Relaxed structures from a DFT study of gaseous W(NtBu)2(NMe2); name: bis(tert-butylimido)(dimethylamido)tungsten

They can include metastable forms and fragments. An ion may have rearranged or come apart. Learned potentials proposed many of the starting structures.

The neutral form of W(NtBu)2(NMe2) (10 C, 24 H, 3 N and 1 W atoms, doublet), relaxed in ωB97X-D3(BJ):
38
pbc="F F F"
W -0.572 -0.353 0.977
C 0.414 3.194 -0.323
C 1.161 2.27 0.65
C 2.426 1.712 -0.016
C 1.527 3.034 1.931
N 0.279 1.185 1.005
H 0.131 2.64 -1.232
H 1.046 4.049 -0.615
H -0.505 3.581 0.144
H 3.124 2.522 -0.283
H 2.16 1.162 -0.931
H 2.939 1.016 0.666
H 2.039 2.365 2.641
H 0.62 3.423 2.418
H 2.194 3.881 1.704
C 2.102 -2.361 -0.954
C 0.612 -2.211 -1.29
C 0.435 -1.341 -2.543
C -0.025 -3.592 -1.509
N -0.056 -1.564 -0.187
H 2.554 -1.372 -0.784
H 2.228 -2.958 -0.037
H 2.642 -2.861 -1.774
H 0.921 -1.806 -3.416
H 0.878 -0.347 -2.381
H -0.635 -1.207 -2.767
H 0.075 -4.206 -0.601
H 0.46 -4.121 -2.346
H -1.097 -3.486 -1.738
C -3.419 -1.357 1.025
N -2.482 -0.31 1.411
C -3.154 0.851 1.981
H -3.984 -1.717 1.905
H -4.149 -0.98 0.285
H -2.883 -2.208 0.583
H -2.422 1.627 2.243
H -3.708 0.57 2.895
H -3.877 1.279 1.263

The cation of W(NtBu)2(NMe2) (10 C, 24 H, 3 N and 1 W atoms, charge +1, singlet), relaxed in ωB97X-D3(BJ):
38
pbc="F F F"
W 1.568 0.207 0.521
C -0.497 1.701 -2.309
C -0.328 2.279 -0.901
C 0.166 3.731 -0.961
C -1.636 2.181 -0.102
N 0.675 1.515 -0.178
H 0.459 1.715 -2.855
H -0.863 0.665 -2.265
H -1.226 2.297 -2.878
H -0.573 4.355 -1.485
H 1.12 3.798 -1.506
H 0.309 4.139 0.051
H -1.96 1.134 -0.011
H -1.511 2.602 0.907
H -2.428 2.747 -0.615
C 0.654 -3.699 -0.208
C 0.269 -2.336 -0.796
C -1.215 -2.037 -0.55
C 0.61 -2.269 -2.29
N 1.045 -1.319 -0.104
H 0.099 -4.5 -0.719
H 1.73 -3.891 -0.336
H 0.412 -3.746 0.865
H -1.835 -2.808 -1.032
H -1.439 -2.037 0.527
H -1.493 -1.059 -0.968
H 1.682 -2.46 -2.454
H 0.36 -1.282 -2.706
H 0.04 -3.032 -2.84
C 0.801 -1.05 3.11
N 1.059 0.185 2.362
C 0.536 1.366 3.058
H 1.281 -0.984 4.099
H 1.205 -1.919 2.579
H -0.284 -1.184 3.255
H 0.738 2.279 2.485
H 1.021 1.452 4.043
H -0.552 1.265 3.209

The anion of W(NtBu)2(NMe2) (10 C, 24 H, 3 N and 1 W atoms, charge -1, singlet), relaxed in ωB97X-D3(BJ):
38
pbc="F F F"
W -0.662 -0.21 0.641
C -0.062 3.812 0.292
C 0.839 2.564 0.341
C 1.507 2.361 -1.031
C 1.922 2.752 1.417
N 0.042 1.423 0.672
H -0.855 3.666 -0.459
H 0.512 4.722 0.036
H -0.547 3.963 1.27
H 2.13 3.228 -1.319
H 0.732 2.203 -1.797
H 2.137 1.458 -1.003
H 2.552 1.85 1.467
H 1.451 2.886 2.404
H 2.562 3.629 1.205
C 1.985 -2.223 -1.357
C 0.481 -2.09 -1.652
C 0.28 -1.29 -2.951
C -0.136 -3.493 -1.813
N -0.16 -1.413 -0.567
H 2.427 -1.222 -1.234
H 2.132 -2.768 -0.411
H 2.515 -2.755 -2.168
H 0.747 -1.794 -3.818
H 0.719 -0.287 -2.839
H -0.797 -1.162 -3.145
H -0.006 -4.066 -0.88
H 0.33 -4.055 -2.643
H -1.217 -3.404 -2.008
C -2.657 -2.003 2.073
N -2.026 -0.704 2.002
C -2.497 0.192 3.035
H -2.459 -2.5 3.047
H -3.76 -1.929 1.959
H -2.275 -2.655 1.274
H -1.997 1.167 2.95
H -2.293 -0.212 4.05
H -3.593 0.36 2.962
